Relaxed point defects in ZnMg4O5 (I4/m)

Each is one defect in a periodic cell, named by the atoms that it adds and removes. Nearby atoms may have rearranged, and its site needn't be the most stable one. Unless it was free, the lattice is the bulk crystal's, which may come from another functional.

One interstitial O atom (Mg40O51Zn10, charge -2), loosely relaxed in r2SCAN:
101
Lattice="6.6708 6.6708 4.215 -6.6708 0 8.43 10.0062 -3.3354 2.1075" pbc="T T T"
O 4.333 1.075 1.844
Zn 10.023 -3.29 2.128
Mg 7.365 -2 2.08
Mg 4.696 -0.747 2.074
O -0.005 0.001 2.101
Mg 2.034 0.76 2.125
O 2.756 2.157 3.159
O 10.942 -0.568 3.959
O 7.341 -2.028 4.221
Mg 2.637 -1.373 4.243
Mg 9.249 -1.344 4.184
O 4.64 -0.698 4.226
Zn -0.028 -0.026 4.21
Zn 6.649 0.017 4.191
O 8.599 0.73 4.211
Mg 4.033 1.34 4.214
Mg 10.649 1.322 4.19
O 5.982 2.048 4.212
Mg 1.307 2.644 4.201
Mg 7.986 2.663 4.212
O 9.996 3.315 4.205
O 7.379 4.639 4.21
Mg 5.38 4.067 4.261
O 1.85 0.4 4.418
O 3.546 3.745 4.622
Mg 7.344 -1.992 6.324
O 9.282 -1.29 6.327
Mg -1.999 -0.703 6.318
Mg 4.665 -0.681 6.333
O 6.66 0.005 6.331
Mg 1.969 0.644 6.345
Mg 8.661 0.682 6.305
O -2.654 1.298 6.321
O 4.027 1.269 6.333
O 10.684 1.315 6.321
Mg -0.672 1.99 6.308
Mg 5.989 2.025 6.319
O 1.281 2.645 6.32
O 7.988 2.643 6.325
O 14.708 2.75 6.307
Zn 9.998 3.321 6.323
O 12.046 4.012 6.314
O 9.329 5.342 6.327
Mg 4.655 5.953 6.307
O 5.373 -2.627 6.357
O 2.669 -1.363 6.375
O -0.05 -0.027 6.39
Mg 12.672 2.046 6.363
Zn 3.328 3.322 6.406
O 5.497 4.049 6.411
Mg 7.383 4.693 6.357
Mg 5.332 -2.653 8.437
O 0.672 -2.057 8.399
Mg 2.641 -1.348 8.421
O -2.035 -0.787 8.352
O 4.638 -0.687 8.432
Zn -0.04 -0.002 8.448
Zn 6.672 -0.001 8.422
O -4.631 0.679 8.411
O 2.04 0.692 8.412
O 8.707 0.689 8.42
Mg -2.625 1.31 8.402
Mg 4.014 1.327 8.412
Mg 10.706 1.34 8.425
O 5.984 2.009 8.423
O -0.64 2.065 8.366
Mg 8.008 2.635 8.431
Mg 1.328 2.651 8.412
O 3.333 3.349 8.408
O 10.002 3.333 8.441
Mg 5.366 4.007 8.429
O 0.687 4.643 8.432
Mg 2.65 5.361 8.432
O 4.648 5.99 8.444
O 12.606 2.149 8.52
Mg 12.004 4.038 8.456
O 7.359 4.553 8.466
O 2.606 -1.314 10.441
Mg 4.633 -0.67 10.511
O 0.088 -0.052 10.517
O 6.675 0.008 10.513
Mg 2.014 0.667 10.527
Mg 8.683 0.673 10.522
O 3.998 1.367 10.467
Mg -0.663 1.975 10.504
Mg 5.982 1.993 10.518
O 7.97 2.624 10.542
O 1.298 2.658 10.516
Zn 3.329 3.337 10.528
Zn 10.005 3.324 10.548
O -1.287 4.036 10.529
O 5.366 3.992 10.509
Mg 0.679 4.672 10.537
Mg 7.349 4.663 10.535
O 2.647 5.358 10.522
Zn 6.719 0.094 12.589
O 5.986 2.042 12.632
O 10.026 3.321 12.638
Mg 5.337 3.987 12.614
Mg 8.022 2.664 12.653
Mg 2.661 5.336 12.653

One interstitial Mg atom (Mg41O50Zn10, charge +2), relaxed in r2SCAN:
101
Lattice="6.6708 6.6708 4.215 -6.6708 0 8.43 10.0062 -3.3354 2.1075" pbc="T T T"
Zn 0.062 -0.011 0.091
Mg 4.655 -0.719 2.136
O -0.017 -0.042 2.142
O 6.656 -0.018 2.131
Mg 1.95 0.563 2.146
O 4.005 1.244 2.149
Mg 7.313 -1.97 2.188
Mg 3.155 2.959 2.347
O 7.342 -2.047 4.243
Mg 2.645 -1.38 4.238
Mg 9.306 -1.366 4.247
O 4.629 -0.725 4.241
O 11.278 -0.741 4.249
Zn -0.014 -0.039 4.234
Zn 6.661 -0.024 4.245
O 2.021 0.652 4.232
O 8.681 0.656 4.23
Mg 10.621 1.306 4.239
O 5.964 2.008 4.231
Mg 7.979 2.629 4.236
O 3.311 3.295 4.24
O 9.987 3.306 4.216
O 7.333 4.622 4.225
Mg 4.023 1.246 4.289
Mg 1.267 2.608 4.283
Mg 5.323 3.985 4.272
O 5.367 -2.673 6.346
Mg 7.338 -2.019 6.334
O 2.647 -1.335 6.348
O 9.303 -1.336 6.341
Mg -2.017 -0.696 6.334
Mg 4.675 -0.714 6.338
O -0.009 -0.029 6.334
O 6.657 -0.022 6.343
Mg 1.981 0.644 6.326
Mg 8.65 0.652 6.327
O 4 1.267 6.337
O 10.68 1.274 6.33
Mg -0.686 1.92 6.297
Mg 5.977 1.97 6.329
O 1.284 2.627 6.35
O 7.959 2.622 6.33
Zn 3.325 3.309 6.334
Zn 9.994 3.309 6.335
O 5.349 3.996 6.332
O 12.029 3.992 6.34
Mg 7.337 4.623 6.338
O 9.307 5.316 6.341
Mg 4.655 5.981 6.345
O -2.659 1.286 6.353
Mg 12.644 1.984 6.365
O 14.634 2.64 6.39
Mg 2.678 -1.294 8.443
Zn -0.01 -0.026 8.447
Zn 6.657 -0.038 8.427
O 8.703 0.648 8.411
O 2.023 0.656 8.438
Mg 3.968 1.29 8.382
Mg 10.72 1.334 8.394
O -0.674 1.974 8.443
O 5.958 2.013 8.408
O 12.656 2.007 8.443
Mg 1.39 2.601 8.444
Mg 8.002 2.635 8.404
Mg 5.315 4.053 8.382
O 0.731 4.612 8.438
O 7.34 4.603 8.444
Mg 2.663 5.323 8.439
O 4.625 5.978 8.44
Mg 5.348 -2.67 8.455
O 0.676 -2.02 8.459
O -2.043 -0.71 8.452
O 4.645 -0.694 8.457
O -4.64 0.653 8.47
Mg -2.656 1.261 8.451
O 3.348 3.304 8.46
O 9.999 3.298 8.453
Mg 12.001 3.995 8.452
Mg 8.968 0.528 10.328
Mg 5.625 2.171 10.304
O 3.95 1.261 10.541
O 1.271 2.634 10.547
O 7.99 2.665 10.502
Zn 10.054 3.343 10.543
O 5.342 4.049 10.544
Mg 7.34 4.681 10.544
O 2.634 -1.345 10.554
Mg 4.624 -0.724 10.557
O 6.633 -0.103 10.599
Mg 1.973 0.65 10.56
Mg -0.677 1.941 10.569
Zn 3.225 3.365 10.565
O -1.31 4.007 10.575
Mg 0.691 4.663 10.561
O 2.64 5.354 10.557
Zn 7.274 1.34 11.624
O 5.903 2.015 12.695
O 10.06 3.348 12.671
Mg 5.305 4.018 12.674
Mg 2.65 5.3 12.668
Mg 8.208 2.94 12.94

One interstitial Mg atom (Mg41O50Zn10, charge +1, atomic moments summing to 0.7 μB), loosely relaxed in r2SCAN:
101
Lattice="6.6708 6.6708 4.215 -6.6708 0 8.43 10.0062 -3.3354 2.1075" pbc="T T T"
Zn 0.062 -0.014 0.089
Mg 4.654 -0.714 2.139
O -0.017 -0.04 2.143
O 6.655 -0.016 2.137
Mg 1.952 0.567 2.144
Mg 7.315 -1.969 2.188
O 4.004 1.239 2.157
Mg 3.156 2.968 2.338
O 7.343 -2.046 4.247
Mg 2.645 -1.38 4.238
Mg 9.306 -1.366 4.247
O 4.627 -0.723 4.245
Zn -0.015 -0.04 4.232
Zn 6.659 -0.021 4.249
O 2.02 0.652 4.232
O 8.681 0.656 4.235
Mg 10.624 1.307 4.242
O 5.965 2.003 4.24
Mg 7.98 2.628 4.238
O 3.309 3.286 4.246
O 9.977 3.313 4.222
O 7.34 4.614 4.235
O 11.273 -0.752 4.256
Mg 4.022 1.248 4.288
Mg 1.267 2.609 4.281
Mg 5.322 3.986 4.266
O 5.365 -2.675 6.342
Mg 7.336 -2.021 6.338
O 2.645 -1.313 6.345
O 9.3 -1.339 6.339
Mg -2.016 -0.697 6.333
Mg 4.672 -0.715 6.341
O -0.007 -0.03 6.329
O 6.657 -0.026 6.347
Mg 1.983 0.646 6.325
Mg 8.65 0.651 6.332
O -2.654 1.267 6.342
O 4.003 1.266 6.335
O 10.674 1.265 6.338
Mg -0.688 1.92 6.297
Mg 5.976 1.97 6.33
O 1.285 2.617 6.346
O 7.954 2.619 6.331
Zn 3.325 3.31 6.331
Zn 9.998 3.309 6.333
O 5.352 4.001 6.327
O 12.033 4.009 6.348
Mg 7.34 4.624 6.337
O 9.306 5.323 6.343
Mg 4.655 5.981 6.345
Mg 12.64 1.986 6.361
O 14.631 2.646 6.4
Mg 2.677 -1.293 8.442
O 4.635 -0.697 8.449
Zn -0.008 -0.027 8.447
Zn 6.659 -0.033 8.448
O 8.719 0.646 8.403
O 2.026 0.659 8.437
Mg -2.655 1.259 8.45
Mg 3.971 1.292 8.382
Mg 10.722 1.332 8.396
O -0.668 1.966 8.437
O 5.945 2.031 8.393
O 12.656 2.012 8.441
Mg 1.389 2.6 8.443
Mg 8.003 2.635 8.404
O 10.01 3.303 8.432
Mg 5.315 4.052 8.38
O 0.744 4.594 8.432
O 7.34 4.613 8.434
Mg 2.659 5.32 8.438
O 4.619 5.974 8.435
Mg 5.347 -2.669 8.454
O 0.683 -2.011 8.466
O -2.046 -0.714 8.454
O -4.641 0.644 8.47
O 3.347 3.305 8.45
Mg 11.998 3.997 8.451
Mg 8.96 0.533 10.331
Mg 5.623 2.172 10.3
O 3.942 1.258 10.537
O 8.029 2.696 10.469
Zn 10.04 3.339 10.542
O 5.338 4.059 10.538
Mg 7.344 4.673 10.544
O 2.632 -1.336 10.56
Mg 4.629 -0.724 10.557
O 6.626 -0.147 10.578
Mg 1.972 0.651 10.561
Mg -0.681 1.947 10.569
O 1.275 2.626 10.551
Zn 3.226 3.363 10.565
O -1.277 3.987 10.601
Mg 0.69 4.66 10.561
O 2.639 5.355 10.556
Zn 7.27 1.35 11.619
O 5.861 2.032 12.733
O 10.066 3.354 12.686
Mg 5.309 4.013 12.675
Mg 2.647 5.3 12.669
Mg 8.208 2.934 12.94

One interstitial Zn atom (Mg40O50Zn11, charge +2), relaxed in r2SCAN:
101
Lattice="6.6708 6.6708 4.215 -6.6708 0 8.43 10.0062 -3.3354 2.1075" pbc="T T T"
Mg 1.828 0.407 1.993
Mg 7.34 -1.992 2.117
Mg 4.689 -0.737 2.112
O -0.058 -0.051 2.123
O 6.678 -0.013 2.122
O 4.111 1.209 2.083
Zn 2.853 2.31 2.881
O 2.098 0.78 4.136
O 7.342 -2.051 4.22
Mg 2.663 -1.379 4.219
Mg 9.27 -1.363 4.217
O 4.646 -0.745 4.239
O 11.201 -0.708 4.194
Zn -0.073 -0.039 4.224
Zn 6.717 -0.038 4.217
O 8.695 0.672 4.225
Mg 10.648 1.346 4.214
O 5.99 2.019 4.231
Mg 8.002 2.646 4.218
O 10 3.324 4.217
Mg 5.358 4.02 4.237
O 7.351 4.637 4.222
O 3.365 3.409 4.293
Mg 4.206 1.15 4.415
Mg 1.096 2.68 4.404
O 5.366 -2.668 6.338
Mg 7.327 -2.018 6.332
O 2.644 -1.295 6.312
O 9.269 -1.326 6.342
Mg -2.013 -0.686 6.319
O 0.009 0.011 6.3
O 6.653 -0.009 6.324
Mg 8.624 0.685 6.325
O -2.667 1.293 6.338
O 10.678 1.29 6.329
Mg 12.65 2.028 6.338
O 7.964 2.636 6.331
O 14.643 2.657 6.298
Zn 9.999 3.314 6.326
O 5.354 4.002 6.328
O 12.033 4.005 6.324
Mg 7.321 4.598 6.327
O 9.314 5.307 6.327
Mg 4.645 5.974 6.318
Mg 4.679 -0.734 6.374
Mg 1.997 0.678 6.353
O 4.023 1.274 6.365
Mg -0.727 1.967 6.362
Mg 6 1.998 6.358
O 1.28 2.64 6.362
Zn 3.332 3.332 6.369
Mg 5.34 -2.666 8.445
O 0.686 -1.998 8.425
Mg 2.664 -1.299 8.436
O -2.034 -0.691 8.429
O 4.644 -0.689 8.444
Zn 0.001 0 8.441
Zn 6.667 -0.004 8.401
O -4.649 0.657 8.449
O 2.03 0.682 8.441
O 8.712 0.677 8.418
Mg -2.654 1.302 8.425
Mg 4.008 1.328 8.436
Mg 10.7 1.36 8.443
O -0.689 2.034 8.441
O 5.986 2.045 8.423
O 12.655 2.025 8.431
Mg 1.349 2.644 8.45
Mg 8.009 2.652 8.432
O 3.336 3.326 8.439
O 9.997 3.316 8.447
Mg 5.315 4.031 8.419
Mg 12.009 3.997 8.443
O 0.703 4.639 8.428
O 7.359 4.647 8.432
Mg 2.656 5.329 8.44
O 4.618 5.978 8.43
Mg 8.794 0.686 10.434
Mg 5.916 2.109 10.43
O 2.646 -1.319 10.543
Mg 4.649 -0.696 10.522
O 6.66 -0.032 10.476
Mg 2.004 0.672 10.544
O 4.03 1.299 10.542
Mg -0.637 1.976 10.544
O 1.308 2.644 10.547
Zn 3.318 3.334 10.542
Zn 10.026 3.343 10.536
O -1.214 4.042 10.549
O 5.365 4.044 10.527
Mg 0.72 4.676 10.539
Mg 7.347 4.693 10.532
O 2.653 5.359 10.545
O 7.952 2.614 10.573
Zn 6.984 0.644 12.193
O 10.027 3.359 12.636
Mg 5.322 4.049 12.64
Mg 2.663 5.29 12.624
O 5.933 2.113 12.651
Mg 8.098 2.821 12.668
Zn 9.975 3.323 14.73

O in place of one Mg atom (Mg39O51Zn10, charge +2), loosely relaxed in r2SCAN:
100
Lattice="6.6708 6.6708 4.215 -6.6708 0 8.43 10.0062 -3.3354 2.1075" pbc="T T T"
Mg 7.322 -2.029 2.102
Mg 4.659 -0.695 2.109
O 0.009 0.007 2.098
Mg 1.985 0.701 2.072
O 3.983 1.346 2.083
Zn 3.339 3.331 2.251
O 7.336 -2.029 4.214
Mg 2.641 -1.335 4.202
Mg 9.347 -1.325 4.153
O 4.631 -0.685 4.194
Zn 0.007 0.012 4.202
Zn 6.683 -0.009 4.179
O 2.024 0.68 4.224
O 8.708 0.677 4.196
Mg 4.009 1.322 4.218
Mg 10.687 1.303 4.213
O 5.98 2.02 4.201
Mg 7.992 2.634 4.2
Mg 5.359 4.032 4.23
O 7.353 4.621 4.208
O 11.341 -0.66 4.334
Mg 1.317 2.641 4.29
O 3.334 3.333 4.265
Mg 4.659 -0.685 6.247
O 5.369 -2.653 6.324
Mg 7.359 -2.014 6.293
O 2.657 -1.32 6.319
O 9.318 -1.304 6.332
Mg -1.982 -0.677 6.315
O -0.004 0.012 6.335
O 6.675 0.004 6.27
Mg 2.001 0.666 6.335
Mg 8.69 0.674 6.297
O -2.675 1.337 6.34
O 4.014 1.314 6.318
O 10.686 1.313 6.338
Mg -0.69 2.002 6.337
Mg 5.988 2.012 6.299
Mg 12.663 2.002 6.338
O 7.987 2.639 6.317
O 14.637 2.63 6.315
Zn 3.342 3.331 6.338
Zn 9.999 3.325 6.337
O 5.365 4.01 6.335
O 12.015 3.993 6.311
Mg 7.354 4.673 6.308
O 9.333 5.34 6.321
Mg 4.678 5.999 6.305
O 1.305 2.654 6.353
O 4.68 -0.662 8.309
Zn 6.672 -0.004 8.282
O 0.671 -2.046 8.411
O -2.015 -0.707 8.428
Zn 0.013 -0.021 8.436
O -4.587 0.544 8.413
O 2.029 0.679 8.439
Mg -2.656 1.225 8.43
Mg 4.023 1.304 8.422
Mg 10.699 1.336 8.437
O 5.998 1.986 8.446
O 12.664 2.014 8.438
O -0.746 2.056 8.432
Mg 1.337 2.642 8.44
Mg 8.007 2.654 8.429
O 3.35 3.33 8.449
O 10.009 3.323 8.439
Mg 5.352 4.032 8.42
Mg 12.012 4.01 8.423
O 7.351 4.637 8.431
O 0.717 4.653 8.44
Mg 2.665 5.354 8.419
O 4.651 5.996 8.432
Mg 5.327 -2.62 8.46
Mg 2.68 -1.329 8.483
O 8.664 0.669 8.465
Zn 3.367 -3.218 10.534
O 2.529 -1.345 10.529
O 5.09 -0.418 10.543
O 6.379 -0.062 10.531
O -0.037 0.005 10.521
Mg 2.01 0.631 10.533
Mg 8.818 0.734 10.542
O 3.972 1.501 10.529
Mg -0.69 1.999 10.529
Mg 5.969 2.111 10.533
O 1.299 2.648 10.526
O 7.964 2.602 10.538
Zn 3.303 3.382 10.523
Zn 10.026 3.368 10.545
O -1.343 4.005 10.505
O 5.369 4.039 10.53
Mg 7.363 4.682 10.54
O 2.681 5.305 10.537
Mg 0.676 4.674 10.562
O 5.988 1.977 12.616
O 3.348 3.313 12.616
O 10.021 3.333 12.642
Mg 5.35 4.009 12.644
Mg 8.01 2.656 12.654
Mg 2.657 5.274 12.659

O in place of one Mg atom (Mg39O51Zn10, charge -2), loosely relaxed in r2SCAN:
100
Lattice="6.6708 6.6708 4.215 -6.6708 0 8.43 10.0062 -3.3354 2.1075" pbc="T T T"
Mg 7.272 -2.038 2.141
Mg 4.64 -0.675 2.101
O -0.006 -0.002 2.121
O 6.626 0.004 2.118
Mg 1.974 0.728 2.057
O 4.009 1.31 2.11
O 7.315 -2.059 4.248
Mg 2.634 -1.328 4.202
Mg 9.359 -1.326 4.181
O 4.612 -0.694 4.174
Zn -0.001 0.013 4.213
Zn 6.709 -0.003 4.181
O 2.035 0.67 4.24
O 8.726 0.691 4.209
Mg 10.706 1.283 4.162
Mg 4.003 1.362 4.194
O 5.979 2.033 4.214
Mg 8.008 2.648 4.209
O 3.338 3.334 4.236
Mg 5.339 4.028 4.214
O 7.352 4.615 4.228
Mg 1.335 2.647 4.251
O 10 3.345 4.262
O 11.303 -0.685 4.368
Mg 4.676 -0.674 6.157
O 6.722 0.016 6.224
O 5.356 -2.668 6.307
Mg 7.335 -1.986 6.338
O 9.311 -1.31 6.349
Mg -2 -0.675 6.341
O 0.016 -0.004 6.332
Mg 2.014 0.679 6.343
Mg 8.687 0.677 6.302
O -2.616 1.283 6.345
O 4.014 1.308 6.302
O 10.688 1.306 6.349
Mg -0.661 1.978 6.342
Mg 5.994 1.977 6.334
Mg 12.654 1.968 6.32
O 1.298 2.646 6.339
O 7.973 2.646 6.337
O 14.608 2.625 6.333
Zn 3.354 3.321 6.335
Zn 9.999 3.32 6.331
O 5.378 4.021 6.333
O 12.014 4.005 6.333
Mg 7.345 4.68 6.307
Mg 4.674 5.994 6.317
O 2.661 -1.296 6.356
O 9.314 5.35 6.353
O 5.1 -0.538 8.016
O 0.629 -2.061 8.428
O -2.016 -0.704 8.444
O 2.01 0.682 8.43
O 8.745 0.7 8.426
Mg 10.698 1.335 8.443
Mg -2.728 1.372 8.444
O -0.668 2.029 8.434
O 12.649 2.027 8.435
O 6.01 2.066 8.445
Mg 8.012 2.679 8.444
O 3.336 3.341 8.402
O 10.001 3.338 8.449
Mg 5.332 4.01 8.442
Mg 11.996 3.994 8.428
O 0.697 4.635 8.443
O 7.36 4.647 8.436
Mg 2.657 5.342 8.442
O 4.638 5.985 8.439
Mg 5.315 -2.577 8.535
Mg 2.506 -1.378 8.502
Zn -0.034 0.013 8.458
Zn 6.848 0.059 8.543
O -4.576 0.509 8.464
Mg 4.053 1.256 8.526
Mg 1.355 2.646 8.455
O 4.216 -0.811 9.189
Zn 3.408 -3.156 10.541
Mg 2.093 0.635 10.538
Mg 5.965 1.945 10.547
Mg -0.687 2.007 10.54
O 1.277 2.65 10.544
O 7.994 2.674 10.548
Zn 3.324 3.365 10.544
O 5.385 4.051 10.539
Mg 7.338 4.665 10.542
O 2.657 5.352 10.534
O 2.418 -1.377 10.608
O 6.841 0.064 10.556
Mg 8.725 0.701 10.589
O 3.97 1.508 10.564
Zn 10.018 3.351 10.568
O -1.285 4.027 10.56
Mg 0.683 4.682 10.577
Zn 6.566 -0.031 12.566
Mg 5.318 3.993 12.637
O 5.982 2.027 12.652
Mg 7.994 2.627 12.671
O 9.989 3.323 12.651
Mg 2.657 5.298 12.668

O in place of one Mg atom (Mg39O51Zn10, charge -4), loosely relaxed in r2SCAN:
100
Lattice="6.6708 6.6708 4.215 -6.6708 0 8.43 10.0062 -3.3354 2.1075" pbc="T T T"
Mg 7.315 -2.047 2.066
Mg 4.647 -0.683 2.125
O -0.057 -0.027 2.141
O 6.627 0.012 2.102
Mg 1.928 0.615 2.088
O 3.982 1.264 2.063
O 7.332 -2.039 4.224
Mg 2.641 -1.345 4.216
Mg 9.317 -1.348 4.159
O 4.627 -0.663 4.198
Zn -0.024 0.011 4.213
Zn 6.661 -0.012 4.196
O 2.016 0.681 4.205
O 8.675 0.666 4.233
Mg 10.66 1.317 4.223
Mg 3.97 1.401 4.155
O 5.965 1.986 4.222
Mg 7.966 2.614 4.213
Mg 1.344 2.66 4.237
Mg 5.328 4.007 4.178
O 3.319 3.338 4.298
O 9.938 3.312 4.278
O 7.359 4.535 4.283
O 11.199 -0.732 4.374
O 5.366 -2.651 6.234
O 2.624 -1.215 6.245
Mg 4.646 -0.651 6.249
O -2.573 1.138 6.232
Mg 7.314 -2.019 6.343
O 9.289 -1.317 6.337
Mg -2.016 -0.736 6.289
O 0.008 -0.005 6.313
O 6.669 0.001 6.338
Mg 2.008 0.694 6.317
Mg 8.649 0.653 6.349
O 4.005 1.346 6.273
Mg 12.647 1.948 6.296
Mg -0.72 1.975 6.323
Mg 5.966 1.988 6.322
O 1.26 2.635 6.334
O 14.62 2.622 6.316
Zn 3.343 3.334 6.313
Zn 10.004 3.303 6.338
O 5.379 4.01 6.324
Mg 7.34 4.648 6.312
Mg 4.656 5.975 6.3
O 10.644 1.277 6.375
O 7.94 2.605 6.358
O 12.03 4.059 6.362
O 9.324 5.307 6.391
O 4.459 -0.614 8.139
O 0.659 -2.017 8.407
O -2.028 -0.746 8.437
Zn 0.021 -0.011 8.439
O 1.99 0.697 8.425
Mg -2.631 1.156 8.38
Mg 10.694 1.344 8.441
O -0.706 2.023 8.42
O 12.652 2.037 8.418
O 5.974 2.06 8.446
Mg 1.352 2.642 8.447
O 3.343 3.32 8.381
O 10.043 3.335 8.379
Mg 5.331 4.014 8.406
Mg 12.001 4.01 8.408
O 0.765 4.616 8.42
O 7.333 4.653 8.395
Mg 2.652 5.356 8.448
O 4.622 5.943 8.391
Mg 2.651 -1.345 8.455
Zn 6.624 0.081 8.497
O 8.703 0.683 8.462
Mg 4 1.263 8.466
Mg 8.038 2.677 8.475
O -4.715 0.29 8.568
Mg 5.305 -2.271 8.817
O 6.11 -0.865 10.011
O 8.242 2.935 10.449
Zn 3.315 -3.267 10.523
O 2.484 -1.347 10.539
Mg 2.043 0.633 10.538
Mg -0.719 2.056 10.53
Mg 5.81 2.102 10.542
O 1.305 2.588 10.536
Zn 3.265 3.318 10.539
O 5.4 4.056 10.515
Mg 7.388 4.708 10.533
O 2.704 5.248 10.539
Mg 8.845 0.741 10.58
O 3.933 1.451 10.55
Zn 10.104 3.45 10.626
Mg 0.749 4.751 10.608
O -1.024 4.029 10.652
O 7.133 0.987 11.169
Zn 6.118 -0.336 11.876
Mg 7.829 2.367 12.487
O 10.111 3.397 12.684
Mg 5.314 4.045 12.673
Mg 2.632 5.205 12.679
O 5.77 2.2 12.788

O in place of one Mg atom (Mg39O51Zn10, charge -1, atomic moments summing to 0.9 μB), loosely relaxed in r2SCAN:
100
Lattice="6.6708 6.6708 4.215 -6.6708 0 8.43 10.0062 -3.3354 2.1075" pbc="T T T"
Mg 1.98 0.732 2.042
Mg 7.273 -2.036 2.128
Mg 4.646 -0.675 2.098
O 0.001 0.001 2.111
O 6.63 0.006 2.116
O 4.008 1.309 2.102
O 7.324 -2.042 4.241
Mg 2.641 -1.329 4.201
Mg 9.364 -1.322 4.183
O 4.626 -0.689 4.194
Zn 0.008 0.012 4.206
Zn 6.692 -0.004 4.197
O 2.039 0.668 4.24
O 8.706 0.686 4.218
Mg 10.7 1.274 4.189
Mg 4.001 1.353 4.196
O 5.977 2.021 4.223
Mg 1.34 2.647 4.244
Mg 7.999 2.646 4.217
O 3.345 3.327 4.239
O 10.004 3.326 4.234
Mg 5.338 4.026 4.212
O 7.357 4.614 4.223
O 11.305 -0.683 4.357
Mg 4.678 -0.679 6.202
O 5.376 -2.665 6.32
Mg 7.359 -2 6.33
O 9.316 -1.308 6.341
Mg -1.968 -0.685 6.332
O 0.019 -0.012 6.324
O 6.691 0 6.301
Mg 2.003 0.674 6.338
Mg 8.688 0.676 6.313
O -2.606 1.269 6.328
O 4.023 1.286 6.348
O 10.688 1.312 6.344
Mg -0.663 1.98 6.336
Mg 5.994 1.986 6.332
Mg 12.66 1.968 6.314
O 1.304 2.65 6.336
O 7.974 2.644 6.337
O 14.62 2.633 6.328
Zn 3.346 3.337 6.314
Zn 10.003 3.321 6.333
O 5.375 4.015 6.335
O 12.015 4.004 6.329
Mg 7.349 4.679 6.308
O 9.321 5.348 6.341
Mg 4.682 5.997 6.31
O 2.671 -1.294 6.364
O 4.999 -0.754 8.174
O 0.644 -2.056 8.427
O -2.016 -0.71 8.433
Zn -0.038 0.012 8.448
O -4.583 0.524 8.422
O 1.996 0.696 8.426
O 8.741 0.699 8.424
Mg 10.697 1.339 8.437
Mg -2.725 1.378 8.428
O -0.671 2.029 8.431
O 5.98 2.026 8.438
O 12.655 2.03 8.431
Mg 1.327 2.655 8.446
Mg 8.017 2.671 8.443
O 10.008 3.341 8.449
O 3.329 3.352 8.408
Mg 5.344 4.02 8.438
Mg 11.999 3.999 8.428
O 0.695 4.644 8.444
O 7.361 4.636 8.435
Mg 2.664 5.334 8.418
O 4.645 5.981 8.429
Mg 5.395 -2.727 8.49
Mg 2.534 -1.35 8.5
Zn 6.818 0.04 8.495
Mg 3.982 1.398 8.474
O 4.206 -0.517 9.356
Zn 3.407 -3.184 10.545
O 6.832 0.061 10.527
Mg 2.022 0.652 10.545
Mg 5.985 1.937 10.539
Mg -0.696 2.009 10.537
O 1.286 2.65 10.545
O 7.999 2.674 10.547
O 5.378 4.024 10.534
Mg 7.35 4.661 10.544
O 2.669 5.323 10.524
O 2.434 -1.362 10.591
Mg 8.716 0.698 10.574
O 3.948 1.506 10.554
Zn 3.318 3.386 10.556
Zn 10.017 3.352 10.564
O -1.285 4.032 10.556
Mg 0.674 4.672 10.572
Zn 6.567 -0.035 12.552
O 5.98 2.019 12.641
Mg 5.328 3.991 12.638
Mg 7.999 2.637 12.667
O 10.027 3.374 12.661
Mg 2.664 5.297 12.676

O in place of one Mg atom (Mg39O51Zn10, charge -3, atomic moments summing to 0.9 μB), loosely relaxed in r2SCAN:
100
Lattice="6.6708 6.6708 4.215 -6.6708 0 8.43 10.0062 -3.3354 2.1075" pbc="T T T"
Mg 1.926 0.817 1.822
Zn 9.82 -3.227 2.103
Mg 7.284 -1.975 2.104
Mg 4.628 -0.672 2.108
O -0.062 0.022 2.147
O 6.625 0.016 2.098
O 4.028 1.309 2.088
O 7.325 -2.03 4.221
Mg 2.625 -1.308 4.18
Mg 9.345 -1.298 4.181
O 4.615 -0.684 4.193
Zn 0.015 0.045 4.193
Zn 6.664 -0.004 4.213
O 2.023 0.693 4.232
O 8.701 0.679 4.214
Mg 10.699 1.293 4.164
Mg 3.977 1.356 4.169
O 5.956 1.986 4.208
Mg 7.989 2.581 4.218
Mg 1.336 2.662 4.249
O 3.342 3.348 4.215
O 10.03 3.283 4.244
Mg 5.332 3.987 4.188
O 7.32 4.424 4.229
O 11.261 -0.64 4.41
O 5.367 -2.648 6.293
O 2.629 -1.254 6.283
Mg -2.014 -0.666 6.319
Mg 4.678 -0.657 6.268
O -0.007 0.029 6.327
O 6.669 0.008 6.282
Mg 2.013 0.695 6.319
O -2.635 1.305 6.333
O 4.01 1.338 6.284
O 10.698 1.329 6.347
Mg -0.693 2.049 6.323
Mg 5.99 1.972 6.34
Mg 12.665 1.979 6.292
O 7.965 2.62 6.344
O 14.623 2.644 6.316
O 1.309 2.657 6.329
Zn 3.354 3.339 6.304
Zn 9.994 3.302 6.344
O 5.363 4.032 6.322
O 12.037 4.029 6.317
Mg 7.345 4.692 6.273
O 9.337 5.311 6.341
Mg 4.654 6.006 6.338
Mg 7.315 -1.96 6.356
O 9.29 -1.292 6.354
Mg 8.649 0.666 6.369
O 4.579 -0.639 8.213
O 0.663 -2.013 8.418
O -2.049 -0.691 8.432
O -4.981 0.037 8.427
Zn 0.032 0.001 8.436
O 2.035 0.7 8.424
O 8.785 0.72 8.435
Mg -2.522 1.351 8.436
Mg 10.71 1.357 8.429
O -0.632 2.043 8.427
O 12.66 2.05 8.419
O 5.971 2.064 8.428
Mg 8 2.635 8.444
Mg 1.367 2.665 8.438
O 3.342 3.354 8.384
O 10.02 3.352 8.436
Mg 5.336 4.036 8.417
Mg 11.998 4.022 8.424
O 0.737 4.65 8.438
O 7.341 4.653 8.405
O 4.621 6.002 8.438
Mg 2.688 -1.299 8.467
Mg 4.03 1.31 8.458
Mg 2.65 5.367 8.451
Mg 5.266 -2.543 8.694
Zn 6.418 -0.107 8.757
O 5.668 -1.402 10.502
O 2.468 -1.32 10.535
Mg 2.077 0.657 10.534
Mg 8.809 0.784 10.541
O 3.988 1.468 10.523
Mg -0.677 2.033 10.542
Mg 5.973 2.059 10.534
O 1.3 2.622 10.526
O 8.04 2.784 10.523
Zn 3.325 3.34 10.512
O -1.238 4.05 10.548
O 5.398 4.068 10.532
Mg 7.367 4.713 10.521
O 2.686 5.304 10.523
O 6.975 0.382 10.563
Zn 10.035 3.423 10.554
Mg 0.699 4.703 10.608
Zn 6.492 -0.066 12.42
O 5.984 2.068 12.646
Mg 8 2.64 12.606
O 9.97 3.363 12.604
Mg 5.341 4.013 12.638
Mg 2.668 5.141 12.661
